Relaxed surfaces of NaZnAs (P4/nmm)

Miller indices refer to the conventional cell with roughly a = 4.2 Å, c = 7.0 Å. A slab's termination, or an adsorbate's site, needn't be the most stable one. Unless it was free, the lattice is the bulk crystal's, which may come from another functional.

A (001) slab (4 As, 4 Na and 4 Zn atoms), relaxed in r2SCAN+rVV10:
12
Lattice="4.1194 0 0 0 4.1194 0 0 0 26.7181" pbc="T T F"
Na 1.03 1.03 7.446
As 3.09 3.09 8.303
Zn 3.09 1.03 9.855
Zn 1.03 3.09 9.855
As 1.03 1.03 11.386
Na 3.09 3.09 12.314
Na 1.03 1.03 14.404
As 3.09 3.09 15.332
Zn 3.09 1.03 16.863
Zn 1.03 3.09 16.863
As 1.03 1.03 18.415
Na 3.09 3.09 19.272

A (001) slab (6 As, 6 Na and 6 Zn atoms), relaxed in r2SCAN+rVV10 with the first 6 atoms held:
18
Lattice="4.1194 0 0 0 4.1194 0 0 0 33.7083" pbc="T T F"
Na 1.03 1.03 14.4
As 3.09 3.09 15.323
Zn 3.09 1.03 16.854
Zn 1.03 3.09 16.854
As 1.03 1.03 18.386
Na 3.09 3.09 19.308
Na 1.03 1.03 7.446
As 3.09 3.09 8.303
Zn 3.09 1.03 9.855
Zn 1.03 3.09 9.855
As 1.03 1.03 11.386
Na 3.09 3.09 12.314
Na 1.03 1.03 21.394
As 3.09 3.09 22.323
Zn 3.09 1.03 23.853
Zn 1.03 3.09 23.853
As 1.03 1.03 25.405
Na 3.09 3.09 26.263
